Relaxed structures from a DFT study of interstitial H near the interface of orthorhombic Hf0.5Zr0.5O2(100) on amorphous SiO2

They can include metastable forms and reference structures, such as a clean host or a free molecule. Learned potentials proposed many of the starting structures, and made any amorphous part.

A periodic cell (HHf50O348Si74Zr50, net moment 1 μB), relaxed in HSE06:
523
Lattice="11.3553 11.343 0 -11.2586 11.343 0 0 0 25.8547" pbc="T T T"
O -1.613 7.979 0.023
O -1.565 19.324 0.023
O -0.101 10.25 0.058
O -0.053 21.594 0.058
O 2.886 5.997 0.166
O -6.348 7.645 0.243
O 4.959 7.646 0.243
O -4.511 12.406 0.183
O 6.796 12.405 0.184
O 2.934 17.341 0.165
O 0.351 6.779 0.325
O -4.035 8.844 0.262
O 7.272 8.845 0.261
O -1.943 13.228 0.286
O 9.364 13.228 0.287
O 0.399 18.123 0.324
O -8.852 10.921 0.381
O 2.455 10.921 0.381
O -6.353 15.478 0.414
O 4.953 15.477 0.414
Zr -2.188 4.121 0.961
Hf 1.099 4.971 0.961
Zr -8.844 13.174 0.961
Zr 2.463 13.174 0.962
Zr -2.14 15.465 0.96
Hf 1.146 16.315 0.961
Hf -7.745 9.296 1.069
Hf 3.561 9.296 1.07
Zr -0.009 8.59 1.209
Zr 0.039 19.933 1.21
Zr 4.651 5.839 1.307
Zr -4.469 10.688 1.289
Zr 6.838 10.687 1.29
Zr 4.699 17.182 1.306
Hf -3.076 7.395 1.409
Hf -0.795 11.944 1.444
Hf 10.512 11.944 1.444
Hf -5.342 14.125 1.371
Hf 5.964 14.124 1.372
Hf -3.028 18.739 1.409
O -2.513 10.747 1.756
O 8.794 10.748 1.757
O -7.015 12.959 1.79
O 4.292 12.959 1.79
O -0.346 15.053 1.85
O -0.394 3.709 1.851
O -4.713 6.204 1.879
O 1.862 8.458 1.894
O -4.665 17.548 1.879
O 1.91 19.801 1.894
O 2.018 3.406 2.447
O -5.985 10.09 2.412
O 5.321 10.09 2.412
O -3.568 14.67 2.438
O 2.066 14.749 2.448
O 7.739 14.67 2.438
O 0.933 1.091 2.463
O 0.981 12.434 2.463
O -2.417 5.611 2.594
O -1.399 7.93 2.568
O -2.368 16.954 2.593
O -1.351 19.273 2.568
O 3.207 5.587 2.663
O -7.151 7.92 2.668
O 4.156 7.92 2.668
O -0.277 10.231 2.697
O 3.255 16.93 2.663
O -0.228 21.574 2.697
O -4.783 12.367 2.754
O 6.524 12.367 2.755
O 0.709 6.152 2.939
O 0.757 17.495 2.938
O -3.817 8.696 2.962
O 7.489 8.698 2.962
O -8.29 10.745 3.03
O 3.017 10.745 3.03
O -5.962 15.392 3.006
O 5.345 15.391 3.007
O -1.512 1.631 3.109
O -1.463 12.974 3.108
Zr 0.259 2.85 3.623
Zr 2.423 7.328 3.623
Zr -6.666 11.853 3.62
Zr 4.641 11.853 3.62
Zr 0.307 14.193 3.622
Zr 2.472 18.671 3.623
Zr -4.246 5.119 3.659
Zr -2.038 9.696 3.73
Zr 9.27 9.697 3.73
Zr -4.197 16.463 3.659
Hf 3.433 4.081 4.024
Hf -0.998 6.302 4.023
Hf -5.653 8.595 3.968
Hf 5.654 8.595 3.969
Hf -10.047 10.884 3.987
Hf 1.259 10.884 3.987
Hf -3.306 13.159 4.027
Hf 8.001 13.159 4.027
Hf 3.481 15.424 4.024
Hf -0.949 17.645 4.023
O -0.953 4.249 4.528
O -5.465 6.541 4.479
O 5.842 6.541 4.479
O 1.264 8.8 4.509
O -3.193 11.109 4.535
O 8.114 11.109 4.535
O -7.74 13.339 4.469
O 3.567 13.339 4.469
O -0.905 15.592 4.527
O 1.313 20.143 4.509
O 0.519 1.286 5.03
O -6.232 10.349 5.03
O 5.074 10.349 5.031
O 0.567 12.629 5.03
O 2.762 5.82 5.123
O -1.727 8.098 5.059
O -3.952 14.908 5.062
O 7.355 14.908 5.063
O 2.811 17.164 5.123
O -1.678 19.441 5.059
O 1.69 3.553 5.235
O -2.825 5.829 5.225
O 1.738 14.897 5.236
O -2.776 17.172 5.225
O -7.347 8.084 5.271
O 3.96 8.083 5.271
O -0.581 10.381 5.276
O -5.052 12.641 5.349
O 6.255 12.641 5.349
O -0.532 21.724 5.276
O 0.198 6.541 5.715
O -4.327 8.832 5.666
O 6.979 8.831 5.666
O -8.818 11.099 5.712
O 2.489 11.1 5.712
O -6.561 15.615 5.713
O 4.746 15.615 5.713
O 0.246 17.884 5.715
O -2.074 13.379 5.754
O 9.233 13.379 5.755
Zr -2.193 4.088 6.303
Zr 4.581 6.349 6.287
Zr 0.083 8.635 6.274
Zr -4.445 10.893 6.291
Zr 6.862 10.893 6.291
Zr -8.944 13.147 6.287
Zr 2.363 13.147 6.287
Zr -2.144 15.431 6.303
Zr 4.629 17.692 6.287
Zr 0.131 19.978 6.273
Hf -3.18 7.434 6.594
Hf -7.65 9.687 6.615
Hf 3.657 9.687 6.615
Hf -0.888 11.982 6.613
Hf 10.419 11.982 6.613
Hf -3.131 18.777 6.593
Hf 1.37 5.142 6.66
Hf -5.395 14.23 6.667
Hf 5.912 14.23 6.668
Hf 1.418 16.485 6.66
O -4.876 6.254 7.115
O 1.927 8.582 7.137
O -4.828 17.597 7.115
O 1.976 19.925 7.137
O -0.357 3.999 7.175
O -2.625 10.856 7.183
O 8.682 10.856 7.183
O -7.121 13.106 7.193
O 4.186 13.106 7.193
O -0.309 15.342 7.174
O 0.83 1.145 7.593
O -1.409 7.969 7.641
O 0.879 12.488 7.593
O -1.361 19.312 7.641
O 3.15 5.675 7.691
O -5.897 10.25 7.652
O 5.41 10.25 7.653
O -3.628 14.792 7.72
O 7.679 14.792 7.721
O 3.198 17.018 7.691
O -2.53 5.704 7.844
O -0.269 10.23 7.829
O -2.481 17.047 7.844
O -0.221 21.573 7.829
O 1.991 3.408 7.94
O -7.032 7.996 7.871
O 4.274 7.996 7.871
O 2.039 14.752 7.94
O -4.735 12.519 7.988
O 6.572 12.519 7.989
O 0.764 6.289 8.337
O -3.781 8.591 8.319
O 7.526 8.591 8.319
O 0.812 17.632 8.337
O -1.528 1.776 8.42
O -8.232 10.841 8.368
O 3.075 10.841 8.368
O -1.48 13.12 8.42
O -6.008 15.324 8.418
O 5.298 15.324 8.418
Zr -4.362 5.235 8.913
Zr 2.506 7.447 8.881
Zr -2.078 9.752 8.885
Zr 9.229 9.752 8.885
Zr -4.313 16.578 8.913
Zr 2.554 18.79 8.881
Zr 0.183 2.897 8.95
Zr -6.511 11.997 8.963
Zr 4.796 11.997 8.963
Zr 0.231 14.24 8.95
Hf -10.08 10.836 9.146
Hf 1.227 10.836 9.146
Hf -1.09 6.434 9.18
Hf -1.042 17.777 9.18
Hf -5.596 8.722 9.288
Hf 5.711 8.722 9.288
Hf 3.43 4.052 9.35
Hf -3.32 13.286 9.353
Hf 7.987 13.286 9.353
Hf 3.478 15.396 9.351
O -5.594 6.63 9.685
O 5.713 6.63 9.685
O 1.222 8.786 9.655
O 1.27 20.128 9.656
O -0.982 4.373 9.828
O -0.933 15.716 9.828
O -2.992 11.297 9.977
O 8.315 11.297 9.977
O -7.712 13.329 9.997
O 3.595 13.329 9.997
O 0.65 1.232 10.099
O 0.698 12.575 10.1
O -1.696 8.174 10.229
O -6.13 10.486 10.243
O 5.177 10.486 10.243
O -1.648 19.517 10.229
O 2.74 5.844 10.253
O 2.788 17.187 10.253
O -2.884 5.99 10.399
O -0.582 10.395 10.364
O -3.946 15.068 10.41
O 7.36 15.068 10.41
O -2.835 17.333 10.399
O -0.534 21.739 10.363
O -7.406 8.22 10.547
O 3.901 8.219 10.546
O 1.615 3.559 10.627
O -5.053 12.816 10.635
O 6.254 12.816 10.635
O 1.664 14.902 10.627
O -4.274 8.981 10.937
O 7.033 8.981 10.937
O 0.017 6.575 11.009
O -6.587 15.671 11.046
O 4.72 15.671 11.046
O 0.066 17.918 11.009
O -2.137 2.234 11.141
O -9.029 10.864 11.117
O 2.278 10.865 11.117
O -2.089 13.577 11.14
Zr 4.463 6.425 11.444
Zr 0.133 8.685 11.445
Zr 4.511 17.768 11.444
Zr 0.181 20.028 11.445
Zr -2.258 4.298 11.493
Zr -9.077 12.911 11.512
Zr 2.23 12.911 11.512
Zr -2.209 15.641 11.493
Zr -4.564 10.986 11.684
Zr 6.743 10.986 11.684
Hf -1.274 11.773 11.664
Hf 10.032 11.772 11.664
Hf 1.236 5.283 11.85
Hf -3.068 7.58 11.83
Hf -3.02 18.923 11.83
Hf 1.284 16.626 11.85
Hf -5.348 14.411 12.109
Hf 5.959 14.411 12.109
O -4.917 6.408 12.15
O 6.39 6.407 12.15
O 1.821 8.265 12.287
Hf -7.953 9.523 12.314
Hf 3.355 9.522 12.313
O 1.869 19.608 12.288
O -0.439 4.01 12.516
O -0.391 15.353 12.517
O 0.274 1.503 12.596
O -2.851 11.151 12.596
O 8.455 11.15 12.596
O 0.323 12.846 12.597
O 3.008 5.84 12.826
O 3.056 17.183 12.827
O -1.413 8.208 12.879
O -0.345 10.353 12.943
O -1.365 19.551 12.879
O -0.298 21.696 12.943
O -2.523 5.83 12.988
O -7.795 12.355 12.969
O 3.512 12.357 12.97
O -2.475 17.173 12.987
O -6.141 10.419 13.081
O 5.166 10.42 13.081
O -5.18 12.635 13.136
O 6.127 12.635 13.136
O -6.684 7.768 13.175
O 4.623 7.768 13.174
O -3.804 15.182 13.226
O 7.503 15.182 13.226
O 1.893 3.294 13.271
O 1.941 14.638 13.272
Si 0.281 2.885 13.409
Si 0.33 14.229 13.41
O -4.012 8.317 13.521
O 7.295 8.316 13.521
Si -5.193 7.27 13.563
Si 6.113 7.27 13.563
O -6.728 14.782 13.568
O 4.579 14.783 13.568
O 0.805 5.869 13.768
Si -6.472 11.873 13.781
Si 4.835 11.874 13.781
O 0.853 17.212 13.769
Si -0.973 9.301 14.019
Si -0.925 20.644 14.019
Si -3.491 5.184 14.141
Si -3.443 16.527 14.141
O -8.597 9.879 14.178
O 2.711 9.879 14.177
Si 2.279 6.144 14.317
Si 2.327 17.488 14.318
Si 3.165 3.528 14.381
Si 3.214 14.872 14.381
O -4.814 6.055 14.608
O -4.766 17.397 14.608
O 0.307 8.746 14.815
O 0.354 20.09 14.816
O -0.272 2.681 14.862
O -0.221 14.025 14.863
O -2.102 9.61 15.134
O 9.203 9.61 15.133
O 2.896 4.908 15.166
O 2.532 7.461 15.191
Si 1.876 8.948 15.178
O 2.945 16.253 15.166
O 2.578 18.805 15.192
Si 1.923 20.292 15.18
O -6.504 12.029 15.408
O 4.804 12.03 15.408
O -2.618 5.007 15.485
O -8.395 13.716 15.478
O 2.913 13.718 15.479
O -2.57 16.35 15.484
O -10.907 11.645 15.99
O 0.402 11.645 15.992
Si -0.252 1.776 16.198
Si -0.203 13.119 16.198
Si -7.16 13.185 16.369
Si 4.148 13.186 16.369
O -1.791 7.364 16.459
O -6.202 14.498 16.54
O 5.108 14.498 16.541
O -1.744 18.708 16.459
Si -2.091 8.953 16.63
O -1.756 12.934 16.598
O 9.551 12.935 16.6
Si -2.045 20.296 16.63
Si -1.907 5.779 16.73
O 1.786 9.562 16.695
Si -1.859 17.123 16.73
O 1.832 20.906 16.696
O -0.514 5.021 17.059
O -0.467 16.364 17.06
Si 0.55 10.499 17.153
Si 0.595 21.843 17.152
O 0.536 2.645 17.308
O 0.582 13.988 17.31
O -3.771 14.413 17.337
O 7.538 14.412 17.341
O -3.513 9.155 17.433
O 7.791 9.155 17.432
O -0.851 9.688 17.392
O -0.806 21.032 17.392
Si -5.23 14.924 17.759
Si 6.079 14.924 17.76
O -7.591 12.747 17.874
O 3.717 12.748 17.874
Si -2.563 13.512 17.866
Si 8.746 13.512 17.869
Si -0.23 3.818 18.121
O -2.69 5.575 18.111
Si -0.184 15.161 18.122
O -2.644 16.918 18.11
O -5.176 16.498 18.155
O 6.133 16.5 18.155
O -10.456 11.33 18.512
O 0.859 11.326 18.513
O -1.574 3.099 18.707
O -3.164 12.277 18.696
O 8.149 12.277 18.701
O -1.529 14.442 18.706
Si -4.227 8.917 18.899
Si 7.077 8.917 18.898
Si -3.983 5.811 19.01
Si -3.937 17.154 19.009
O -5.712 14.09 19.053
O 5.594 14.092 19.054
O -5.839 9.059 19.191
O 5.464 9.061 19.19
O 0.656 4.33 19.341
O -3.999 7.382 19.298
O 7.304 7.382 19.296
Si -7.019 13.191 19.344
Si 4.288 13.192 19.344
O 0.701 15.672 19.343
O 1.279 6.891 19.695
O 1.33 18.232 19.695
O -3.514 9.956 19.911
O 7.791 9.954 19.911
Si 0.319 10.935 19.985
Si -2.804 11.398 19.997
Si 8.503 11.394 20
Si 0.368 22.277 19.986
O 0.566 9.361 20.067
O -1.234 11.226 20.115
O 10.073 11.218 20.126
O -6.569 11.875 20.138
O 4.739 11.876 20.138
O 0.621 20.703 20.061
O -3.855 5.062 20.428
Si 1.16 5.428 20.378
O -8.214 8.705 20.419
O 3.089 8.708 20.419
O -7.972 14.001 20.39
O 3.334 14 20.39
O -3.807 16.407 20.427
Si 1.208 16.77 20.379
Si 1.553 8.223 20.576
Si -6.611 8.789 20.615
Si 4.692 8.791 20.614
Si 1.604 19.565 20.574
O 2.629 5.087 20.92
O 2.676 16.428 20.922
O -10.262 11.756 21.153
O 1.041 11.757 21.154
O -6.187 15.691 21.236
O 5.12 15.69 21.237
O -3.268 12.221 21.281
O 8.037 12.213 21.286
Si 3.558 3.895 21.436
O -6.1 7.448 21.366
O 5.204 7.45 21.366
Si 3.606 15.237 21.437
O 0.191 5.517 21.676
O -6.247 9.939 21.7
O 5.057 9.94 21.7
Si -6.576 11.506 21.718
Si 4.729 11.508 21.718
Si -4.68 15.955 21.705
Si 6.627 15.953 21.705
O 0.238 16.863 21.676
O 1.065 7.937 22.098
O 1.113 19.283 22.095
O -4.034 14.596 22.264
O 7.274 14.593 22.263
O -7.996 11.763 22.385
O 3.309 11.766 22.383
Si -4.02 13.002 22.438
Si 7.286 12.999 22.44
O -5.512 12.399 22.54
O 5.793 12.399 22.542
Si -9.569 11.978 22.577
Si 1.736 11.979 22.578
O -4.8 5.764 22.841
Si 0.46 6.619 22.84
O -4.753 17.111 22.839
Si 0.508 17.966 22.839
Si -5.83 7.017 22.905
Si 5.476 7.02 22.905
O 3.342 3.655 23.029
O 3.39 14.997 23.029
H -2.093 9.637 23.096
O 1.378 2.109 23.17
O 1.425 13.453 23.171
O 4.104 6.676 23.668
O -0.895 6.762 23.699
O -10.072 10.903 23.69
O 1.235 10.903 23.691
O 4.153 18.018 23.668
O -0.847 18.109 23.698
O -5.125 8.212 23.764
O 6.181 8.215 23.763
O -3.18 12.743 23.799
O 8.126 12.741 23.801
O 1.628 6.221 23.865
O 1.676 17.567 23.863
Si 2.489 2.837 24.142
Si 2.536 14.179 24.143
Si 2.841 6.94 24.678
Si 2.89 18.284 24.677
O -7.961 13.075 24.978
O 3.344 13.074 24.979
O 2.682 8.466 25.177
O 2.732 19.81 25.177
Si -1.106 6.439 25.289
Si -5.417 8.673 25.267
Si 5.89 8.674 25.267
Si -10.161 11.088 25.276
Si 1.145 11.088 25.277
Si -3.325 13.246 25.3
Si 7.982 13.245 25.302
Si -1.058 17.785 25.288
O 1.862 3.571 25.501
O -0.618 4.796 25.546
O 1.91 14.915 25.502
O -0.57 16.142 25.545
O -6.086 10.097 25.651
O 5.22 10.097 25.652
O -3.811 14.746 25.662
O 7.496 14.745 25.663
O 0.592 1.21 25.796
O -2.654 5.894 25.837
O 0.64 12.552 25.797
O -2.606 17.238 25.837
